Relaxed structures: P213 PdGa(100) on P42/mcm AgTaF6(001)

2 cells of PdGa(100) on 2 of AgTaF6(001), with [010] along [100]; the film is strained by +1.3% and +1.3% in the plane and −1.0% along its normal. The learned potential PET-MAD placed the film on the substrate, for up to three pairs of terminations. DFT then relaxed up to 6 Å on each side of the interface, with the rest of the substrate held and the rest of the film rigid, and the same atoms of each slab alone.

The interface (8 Ag, 48 F, 20 Ga, 20 Pd and 8 Ta atoms), relaxed in r2SCAN+rVV10:
104
Lattice="4.9509 0 0 0 9.9017 0 0 0 43.2" pbc="T T F"
F 1.515 1.601 6.831
F 3.444 8.215 6.804
Ag 4.938 9.872 6.843
F 3.377 3.413 6.909
F 1.556 6.421 6.9
Ta 2.572 7.228 8.24
Ta 2.377 2.606 8.26
F 1.014 3.895 8.336
F 3.929 5.933 8.319
F 3.671 1.172 8.428
F 1.297 8.677 8.402
F 1.346 1.55 9.5
F 3.621 8.28 9.47
F 3.324 3.495 9.638
F 1.631 6.356 9.632
Ag 4.936 4.941 10.62
Ag 4.923 9.88 10.649
F 3.435 1.516 11.613
F 1.516 3.435 11.613
F 3.435 6.466 11.613
F 1.516 8.386 11.613
F 1.121 1.121 12.952
Ta 2.475 2.475 12.952
F 3.829 3.829 12.952
F 1.121 6.072 12.952
Ta 2.475 7.426 12.952
F 3.829 8.78 12.952
F 3.435 1.516 14.291
F 1.516 3.435 14.291
F 3.435 6.466 14.291
F 1.516 8.386 14.291
Ag 0 0 15.271
Ag 0 4.951 15.271
F 1.516 1.516 16.252
F 3.435 3.435 16.252
F 1.516 6.466 16.252
F 3.435 8.386 16.252
F 3.829 1.121 17.591
Ta 2.475 2.475 17.591
F 1.121 3.829 17.591
F 3.829 6.072 17.591
Ta 2.475 7.426 17.591
F 1.121 8.78 17.591
F 3.447 3.467 18.889
F 1.511 6.407 18.873
F 1.58 1.512 18.965
F 3.381 8.349 18.99
Ag 4.82 0.096 19.887
Ag 4.883 5.024 19.975
F 1.529 3.539 20.943
F 1.049 8.077 20.911
F 3.216 6.346 21.043
F 3.801 1.976 21.093
F 1.384 0.94 21.709
F 3.434 8.898 21.882
Ta 2.253 7.473 22.247
Ta 2.382 2.451 22.27
F 1.04 5.995 22.545
F 3.397 3.991 22.808
F 0.976 2.939 23.472
F 3.395 6.816 23.642
F 1.342 8.453 23.608
F 3.151 1.455 23.689
Ag 4.849 5.022 24.601
Pd 2.492 1.246 26.105
Ga 1.621 3.709 26.092
Pd 2.394 6.169 26.07
Ga 1.521 8.764 26.075
Ga 4.935 1.184 26.715
Pd 4.027 3.702 26.942
Ga 4.831 6.246 26.892
Pd 3.97 8.685 26.934
Ga 2.525 0.271 28.436
Pd 1.488 2.673 28.393
Ga 2.509 5.207 28.424
Pd 1.494 7.64 28.391
Ga 4.056 2.709 29.29
Pd 0.089 5.144 29.328
Ga 4.04 7.691 29.3
Pd 0.099 0.196 29.354
Pd 2.573 1.249 30.775
Ga 1.575 3.67 30.819
Pd 2.569 6.191 30.77
Ga 1.58 8.618 30.821
Ga 0.031 1.181 31.704
Ga 0.031 6.131 31.704
Pd 3.992 3.707 31.768
Pd 3.992 8.658 31.768
Ga 2.507 0.247 33.233
Pd 1.537 2.68 33.16
Ga 2.507 5.198 33.233
Pd 1.537 7.63 33.16
Pd 0.109 0.224 34.086
Ga 4.057 2.719 34.089
Pd 0.109 5.175 34.086
Ga 4.057 7.67 34.089
Pd 2.555 1.235 35.574
Pd 2.555 6.186 35.574
Ga 1.644 3.687 35.784
Ga 1.644 8.637 35.784
Ga 0.042 1.348 36.437
Pd 4.102 3.77 36.386
Ga 0.042 6.299 36.437
Pd 4.102 8.721 36.386

The strained slab of P213 PdGa(100) alone (20 Ga and 20 Pd atoms), relaxed in r2SCAN+rVV10:
40
Lattice="4.9509 0 0 0 9.9017 0 0 0 24" pbc="T T F"
Pd 2.425 1.287 6.877
Ga 1.537 3.825 6.859
Pd 2.425 6.237 6.877
Ga 1.536 8.776 6.859
Ga 4.868 1.213 7.457
Ga 4.868 6.164 7.458
Pd 3.99 3.711 7.652
Pd 3.99 8.662 7.652
Pd 1.46 2.672 9.145
Pd 1.46 7.623 9.145
Ga 2.514 0.242 9.183
Ga 2.514 5.192 9.183
Ga 4.02 2.708 10.012
Ga 4.021 7.658 10.012
Pd 0.075 0.184 10.068
Pd 0.075 5.135 10.068
Pd 2.554 1.233 11.51
Pd 2.554 6.184 11.51
Ga 1.553 3.657 11.557
Ga 1.553 8.608 11.557
Ga 0.01 1.169 12.434
Ga 0.01 6.12 12.434
Pd 3.971 3.695 12.499
Pd 3.971 8.646 12.499
Pd 1.516 2.668 13.89
Pd 1.516 7.619 13.89
Ga 2.486 0.236 13.963
Ga 2.486 5.187 13.963
Pd 0.088 0.213 14.817
Ga 4.035 2.708 14.819
Pd 0.088 5.164 14.817
Ga 4.035 7.659 14.819
Pd 2.534 1.224 16.305
Pd 2.534 6.175 16.305
Ga 1.623 3.675 16.514
Ga 1.623 8.626 16.514
Pd 4.08 3.759 17.117
Pd 4.08 8.71 17.117
Ga 0.021 1.337 17.168
Ga 0.021 6.288 17.168
